Relaxed surfaces of TiSb (P63/mmc)

Miller indices refer to the conventional cell with roughly a = 4.1 Å, c = 6.3 Å. A slab's termination, or an adsorbate's site, needn't be the most stable one. Unless it was free, the lattice is the bulk crystal's, which may come from another functional.

A (10-10) slab (8 Sb and 8 Ti atoms, net moment 0.3 μB), relaxed in r2SCAN with the first 6 atoms held:
16
Lattice="4.0415 0 0 0 6.2156 0 0 0 27.5842" pbc="T T F"
Ti 2.021 0 12.036
Ti 2.021 3.108 12.036
Sb 0 1.554 13.211
Sb 2.021 4.662 14.373
Ti 0 0 15.548
Ti 0 3.108 15.548
Sb 2.021 4.663 7.306
Ti 0 3.233 8.584
Ti 0 6.092 8.587
Sb 2.021 1.555 9.657
Sb 0 4.661 10.917
Sb 2.021 1.554 16.667
Sb 0 4.663 17.927
Ti 2.021 0.125 19
Ti 2.021 2.984 18.997
Sb 0 1.555 20.279

A (20-23) slab (32 Sb and 32 Ti atoms), relaxed in r2SCAN with the first 22 atoms held:
64
Lattice="8.1027 0 0 2.0553 16.2777 0 0 0 25.4004" pbc="T T F"
Sb 4.082 4.845 10.807
Sb 8.133 4.845 10.807
Ti 4.091 11.419 11.363
Ti 8.142 11.419 11.363
Sb 2.045 1.715 11.918
Sb 6.096 1.715 11.918
Ti 2.075 16.054 12.031
Ti 6.126 16.054 12.031
Sb 4.101 14.115 12.145
Sb 8.153 14.115 12.145
Ti 2.055 4.411 12.7
Ti 6.107 4.411 12.7
Sb 2.064 10.985 13.256
Sb 6.116 10.985 13.256
Ti 4.091 9.046 13.369
Ti 8.142 9.046 13.369
Sb 2.066 7.106 13.482
Sb 6.117 7.106 13.482
Ti 2.075 13.68 14.038
Ti 6.126 13.68 14.038
Sb 4.08 3.976 14.593
Sb 8.132 3.976 14.593
Sb 2.06 6.549 7.746
Sb 6.108 6.583 7.78
Sb 2.052 2.704 8.015
Sb 6.105 2.724 7.959
Ti 4.107 4.661 8.126
Ti 8.108 4.657 8.13
Ti 2.068 9.045 8.832
Ti 6.1 9.089 8.882
Sb 6.364 15.574 9.046
Sb 9.916 15.682 9.071
Sb 2.096 11.772 9.333
Sb 6.095 11.836 9.37
Ti 4.007 13.861 9.44
Ti 2.072 0.478 9.537
Ti 8.214 13.664 9.493
Ti 4.176 2.168 9.903
Ti 8.019 2.187 9.905
Ti 2.057 6.751 10.608
Ti 6.11 6.786 10.634
Sb 4.07 8.691 10.648
Sb 8.149 8.7 10.636
Sb 4.091 0.131 14.752
Sb 8.115 0.121 14.765
Ti 2.052 2.035 14.766
Ti 6.105 2.07 14.793
Ti 8.246 6.635 15.495
Ti 3.985 6.653 15.497
Ti 6.091 8.344 15.864
Ti 2.003 11.435 15.908
Ti 6.209 11.238 15.96
Sb 4.123 13.263 16.031
Sb 8.121 13.327 16.067
Sb 8.403 9.418 16.33
Sb 3.853 9.525 16.353
Ti 4.116 16.01 16.519
Ti 8.148 16.054 16.568
Ti 4.055 4.16 17.275
Ti 8.157 4.164 17.27
Sb 2.057 6.098 17.442
Sb 6.109 6.117 17.386
Sb 2.054 2.238 17.62
Sb 6.102 2.273 17.654

A (10-12) slab (12 Sb and 12 Ti atoms), relaxed in r2SCAN with the first 8 atoms held:
24
Lattice="4.0415 0 0 0 9.3783 0 0 0 27.1058" pbc="T T F"
Sb 2.021 4.269 12.004
Ti 2.021 1.49 12.389
Ti 0 6.179 12.389
Sb 2.021 8.089 12.774
Sb 0 1.64 14.332
Ti 2.021 3.55 14.717
Ti 0 8.239 14.717
Sb 0 5.459 15.101
Sb 2.021 0.046 7.225
Ti 0 1.898 7.874
Sb 2.021 3.926 7.934
Ti 2.021 6.737 7.943
Sb 0 6.928 9.737
Ti 0 4.121 9.966
Ti 2.021 8.858 9.99
Sb 0 1.358 10.498
Sb 2.021 8.371 16.608
Ti 0 0.87 17.115
Ti 2.021 5.607 17.14
Sb 2.021 2.801 17.368
Ti 0 2.992 19.163
Sb 0 5.803 19.172
Ti 2.021 7.831 19.231
Sb 0 0.305 19.881

A (11-23) slab (32 Sb and 32 Ti atoms, net moment 7.8 μB), relaxed in r2SCAN with the first 22 atoms held:
64
Lattice="7.0228 0 0 0 17.3647 0 0 0 26.2729" pbc="T T F"
Ti 0 8.466 11.328
Ti 3.511 17.148 11.328
Sb 2.336 2.306 11.69
Sb 5.848 10.989 11.69
Ti 3.511 4.83 12.051
Ti 0 13.512 12.051
Sb 4.686 7.353 12.413
Sb 1.175 16.035 12.413
Ti 0 1.194 12.775
Ti 3.511 9.876 12.775
Sb 5.848 3.717 13.136
Sb 2.336 12.4 13.136
Ti 0 6.241 13.498
Ti 3.511 14.923 13.498
Sb 4.686 0.082 13.86
Sb 1.175 8.764 13.86
Ti 3.511 2.605 14.221
Ti 0 11.287 14.221
Sb 2.336 5.128 14.583
Sb 5.848 13.811 14.583
Ti 3.511 7.652 14.945
Ti 0 16.334 14.945
Sb 5.651 15.919 7.37
Sb 1.16 3.218 7.855
Ti 0.179 0.634 7.986
Sb 4.799 12.025 7.966
Sb 6.264 8.038 8.364
Ti 3.688 14.39 8.53
Ti 6.907 5.455 8.631
Sb 2.464 16.83 8.716
Ti 3.271 2.035 9.219
Ti 0.065 10.759 9.191
Sb 4.596 4.436 9.443
Sb 1.163 13.311 9.392
Ti 4.727 9.838 9.471
Ti 3.87 7.108 9.849
Ti 0.031 15.795 9.814
Sb 5.771 0.955 10.248
Sb 2.258 9.467 10.224
Ti 0.038 3.412 10.542
Ti 3.446 12.118 10.521
Sb 1.255 5.981 10.921
Sb 4.718 14.635 11.002
Sb 1.207 1.482 15.271
Sb 4.766 10.136 15.352
Ti 3.55 12.705 15.731
Ti 6.957 3.999 15.751
Sb 5.769 6.65 16.049
Sb 2.259 15.162 16.025
Ti 0.359 9.01 16.424
Ti 3.542 0.322 16.458
Ti 1.216 6.279 16.802
Sb 1.085 11.681 16.83
Sb 4.675 2.806 16.881
Ti 3.577 5.358 17.082
Ti 6.782 14.082 17.054
Ti 3.395 10.662 17.642
Sb 5.975 16.651 17.557
Ti 0.177 1.727 17.743
Sb 2.752 8.079 17.908
Sb 1.288 4.092 18.307
Ti 3.69 15.484 18.287
Sb 4.671 12.899 18.418
Sb 2.14 0.198 18.902

A (11-24) slab (20 Sb and 20 Ti atoms), relaxed in r2SCAN with the first 16 atoms held:
40
Lattice="7.0228 0 0 0 10.1964 0 0 0 25.7862" pbc="T T F"
Sb 2.336 0.362 11.045
Ti 3.511 2.911 11.045
Sb 4.686 5.46 11.045
Ti 3.511 8.009 11.045
Sb 5.848 1.964 12.277
Ti 0 4.513 12.277
Sb 1.175 7.062 12.277
Ti 0 9.611 12.277
Ti 3.511 1.017 13.509
Sb 2.336 3.566 13.509
Ti 3.511 6.115 13.509
Sb 4.686 8.664 13.509
Sb 1.175 0.07 14.741
Ti 0 2.619 14.741
Sb 5.848 5.168 14.741
Ti 0 7.717 14.741
Sb 1.086 0.787 7.157
Sb 5.936 5.885 7.157
Ti 6.787 3.25 7.58
Ti 0.236 8.348 7.58
Sb 4.51 2.092 8.474
Sb 2.513 7.19 8.473
Ti 3.852 4.771 8.633
Ti 3.171 9.869 8.633
Ti 7.013 1.31 9.719
Ti 0.01 6.408 9.719
Sb 1.258 3.884 9.774
Sb 5.765 8.982 9.774
Sb 4.769 1.646 16.012
Sb 2.254 6.744 16.012
Ti 3.501 4.22 16.067
Ti 3.522 9.318 16.067
Ti 0.341 0.759 17.153
Ti 6.682 5.857 17.153
Sb 0.998 3.438 17.313
Sb 6.025 8.536 17.313
Ti 3.275 2.28 18.206
Ti 3.748 7.378 18.207
Sb 4.598 4.743 18.629
Sb 2.425 9.842 18.629
